Relaxed structures: Fm-3m TiN(100) on P63/mmc AuSn(10-10)

8 cells of TiN(100) on 3 of AuSn(10-10), with [001] along [1-210]; the film is strained by +2.4% and −1.0% in the plane and +0.0% along its normal. The learned potential PET-MAD placed the film on the substrate, for up to three pairs of terminations. DFT then relaxed up to 6 Å on each side of the interface, with the rest of the substrate held and the rest of the film rigid, and the same atoms of each slab alone.

The interface (24 Au, 48 N, 24 Sn and 48 Ti atoms), relaxed in r2SCAN+rVV10:
144
Lattice="4.3343 0 0 0 16.7565 0 0 0 40.32" pbc="T T F"
Sn 0.019 1.395 6.979
Sn 0.019 6.981 6.979
Sn 0.019 12.566 6.979
Au 2.187 2.8 8.121
Au 2.185 5.575 8.129
Au 2.187 8.386 8.121
Au 2.185 11.161 8.129
Au 2.187 13.971 8.121
Au 2.185 16.746 8.129
Sn 0.018 4.188 9.235
Sn 0.018 9.774 9.235
Sn 0.018 15.359 9.235
Sn 2.168 1.397 10.618
Sn 2.168 6.983 10.618
Sn 2.168 12.568 10.618
Au 0 0 11.776
Au 0 2.793 11.776
Au 0 5.585 11.776
Au 0 8.378 11.776
Au 0 11.171 11.776
Au 0 13.964 11.776
Sn 2.167 4.189 13.028
Sn 2.167 9.775 13.028
Sn 2.167 15.36 13.028
Sn 0 1.396 14.279
Sn 0 6.982 14.279
Sn 0 12.567 14.279
Au 2.166 0.015 15.496
Au 2.169 2.796 15.513
Au 2.166 8.328 15.539
Au 2.168 11.141 15.479
Au 2.167 13.949 15.474
Au 2.169 5.583 15.55
Sn 0.002 4.228 16.731
Sn 4.333 9.65 16.673
Sn 4.333 15.418 16.653
Sn 2.165 1.269 18.035
Sn 2.166 12.549 17.952
Sn 2.166 6.952 18.161
Au 4.333 11.158 18.994
Au 4.333 13.911 19.022
Au 4.331 2.725 19.072
Au 4.333 0.002 19.381
Au 4.332 5.539 19.429
Au 0 8.3 19.421
Sn 2.165 9.83 20.143
Sn 2.164 15.254 20.118
Sn 2.167 4.03 20.334
Ti 0.025 0.101 22.807
N 2.193 0.12 22.785
N 0.025 2.191 22.774
Ti 2.193 2.164 22.832
Ti 0.025 4.313 22.844
N 2.195 4.319 22.76
N 0.026 6.403 22.791
Ti 0.025 8.481 22.82
N 2.193 8.465 22.797
N 0.024 10.591 22.803
N 2.192 12.669 22.778
N 0.024 14.755 22.811
Ti 2.194 6.42 22.863
Ti 2.193 10.602 22.855
Ti 0.025 12.673 22.854
Ti 2.193 14.745 22.864
N 0.025 0.103 24.838
N 2.192 2.196 24.842
N 0.026 4.294 24.848
N 0.026 8.485 24.846
Ti 2.192 0.1 24.895
Ti 0.025 2.191 24.89
Ti 2.193 4.284 24.882
Ti 0.025 6.398 24.905
N 2.192 6.392 24.855
Ti 2.193 8.497 24.898
Ti 0.025 10.572 24.904
N 2.192 10.58 24.879
N 0.025 12.672 24.854
Ti 2.192 12.67 24.915
Ti 0.025 14.772 24.905
N 2.192 14.764 24.884
Ti 0.025 0.106 26.966
N 2.192 0.105 27.004
N 0.027 2.199 26.999
Ti 2.194 2.2 26.968
Ti 0.025 4.293 26.961
N 2.192 4.293 26.992
N 0.026 6.387 27.005
Ti 2.193 6.385 26.97
Ti 0.025 8.48 26.968
N 2.192 8.481 27.006
N 0.025 10.576 27.009
Ti 2.192 10.575 26.976
Ti 0.026 12.672 26.976
N 2.193 12.671 27.012
N 0.026 14.767 27.009
Ti 2.193 14.768 26.974
N 0.028 0.104 29.073
Ti 2.192 0.105 29.102
Ti 0.025 2.199 29.102
N 2.195 2.198 29.073
N 0.028 4.293 29.073
Ti 2.192 4.294 29.102
Ti 0.025 6.388 29.102
N 2.195 6.388 29.073
N 0.028 8.482 29.073
Ti 2.192 8.483 29.102
Ti 0.025 10.578 29.102
N 2.195 10.577 29.073
N 0.028 12.671 29.073
Ti 2.192 12.672 29.102
Ti 0.025 14.767 29.102
N 2.195 14.766 29.073
Ti 0.027 0.102 31.178
N 2.195 0.102 31.198
N 0.028 2.197 31.198
Ti 2.194 2.197 31.178
Ti 0.027 4.292 31.178
N 2.195 4.291 31.198
N 0.028 6.386 31.198
Ti 2.194 6.386 31.178
Ti 0.027 8.481 31.178
N 2.195 8.48 31.198
N 0.028 10.575 31.198
Ti 2.194 10.575 31.178
Ti 0.027 12.67 31.178
N 2.195 12.67 31.198
N 0.028 14.764 31.198
Ti 2.194 14.764 31.178
Ti 2.196 0.102 33.173
Ti 0.029 2.196 33.173
Ti 2.196 4.291 33.173
Ti 0.029 6.386 33.173
Ti 2.196 8.48 33.173
Ti 0.029 10.575 33.173
Ti 2.196 12.669 33.173
Ti 0.029 14.764 33.173
N 0.03 0.104 33.349
N 2.197 2.198 33.349
N 0.03 4.293 33.349
N 2.197 6.388 33.349
N 0.03 8.482 33.349
N 2.197 10.577 33.349
N 0.03 12.671 33.349
N 2.197 14.766 33.349

The strained slab of Fm-3m TiN(100) alone (48 N and 48 Ti atoms), relaxed in r2SCAN+rVV10:
96
Lattice="4.3343 0 0 0 16.7565 0 0 0 24" pbc="T T F"
N 2.194 0.082 6.7
N 0.027 2.176 6.7
N 2.194 4.271 6.7
N 0.027 6.365 6.7
N 2.194 8.46 6.7
N 0.027 10.555 6.7
N 2.194 12.649 6.7
N 0.027 14.744 6.7
Ti 0.027 0.082 6.867
Ti 2.194 2.176 6.867
Ti 0.027 4.271 6.867
Ti 2.194 6.366 6.867
Ti 0.027 8.46 6.867
Ti 2.194 10.555 6.867
Ti 0.027 12.649 6.867
Ti 2.194 14.744 6.867
N 0.027 0.082 8.835
N 2.195 2.177 8.835
N 0.027 4.271 8.835
N 2.195 6.366 8.835
N 0.027 8.46 8.835
N 2.194 10.555 8.835
N 0.027 12.649 8.835
N 2.194 14.744 8.835
Ti 2.194 0.082 8.883
Ti 0.027 2.177 8.883
Ti 2.194 4.271 8.883
Ti 0.028 6.366 8.883
Ti 2.194 8.46 8.883
Ti 0.027 10.555 8.883
Ti 2.195 12.649 8.883
Ti 0.027 14.744 8.883
Ti 0.027 0.082 10.925
Ti 2.194 2.177 10.925
Ti 0.028 4.271 10.925
Ti 2.194 6.366 10.925
Ti 0.028 8.46 10.925
Ti 2.194 10.555 10.926
Ti 0.027 12.649 10.926
Ti 2.194 14.744 10.925
N 2.194 0.082 10.978
N 0.027 2.177 10.978
N 2.195 4.271 10.978
N 0.026 6.366 10.978
N 2.195 8.46 10.978
N 0.027 10.555 10.978
N 2.194 12.649 10.978
N 0.027 14.744 10.978
N 0.029 0.082 13.041
N 2.196 2.177 13.041
N 0.029 4.271 13.041
N 2.196 6.366 13.041
N 0.029 8.46 13.041
N 2.196 10.555 13.041
N 0.029 12.649 13.041
N 2.196 14.744 13.041
Ti 2.193 0.083 13.07
Ti 0.026 2.178 13.07
Ti 2.193 4.272 13.07
Ti 0.026 6.367 13.07
Ti 2.193 8.461 13.07
Ti 0.026 10.556 13.07
Ti 2.193 12.65 13.07
Ti 0.026 14.745 13.07
Ti 0.028 0.081 15.146
Ti 2.195 2.175 15.146
Ti 0.028 4.27 15.146
Ti 2.195 6.364 15.146
Ti 0.028 8.459 15.146
Ti 2.195 10.553 15.146
Ti 0.028 12.648 15.146
Ti 2.195 14.743 15.146
N 2.196 0.081 15.167
N 0.029 2.175 15.167
N 2.196 4.27 15.167
N 0.029 6.364 15.167
N 2.196 8.459 15.167
N 0.029 10.553 15.167
N 2.196 12.648 15.167
N 0.029 14.742 15.167
Ti 2.197 0.08 17.141
Ti 0.03 2.175 17.141
Ti 2.197 4.269 17.141
Ti 0.03 6.364 17.141
Ti 2.197 8.458 17.141
Ti 0.03 10.553 17.141
Ti 2.197 12.647 17.141
Ti 0.03 14.742 17.141
N 0.031 0.082 17.317
N 2.198 2.177 17.317
N 0.031 4.271 17.317
N 2.198 6.366 17.317
N 0.031 8.46 17.317
N 2.198 10.555 17.317
N 0.031 12.649 17.317
N 2.198 14.744 17.317
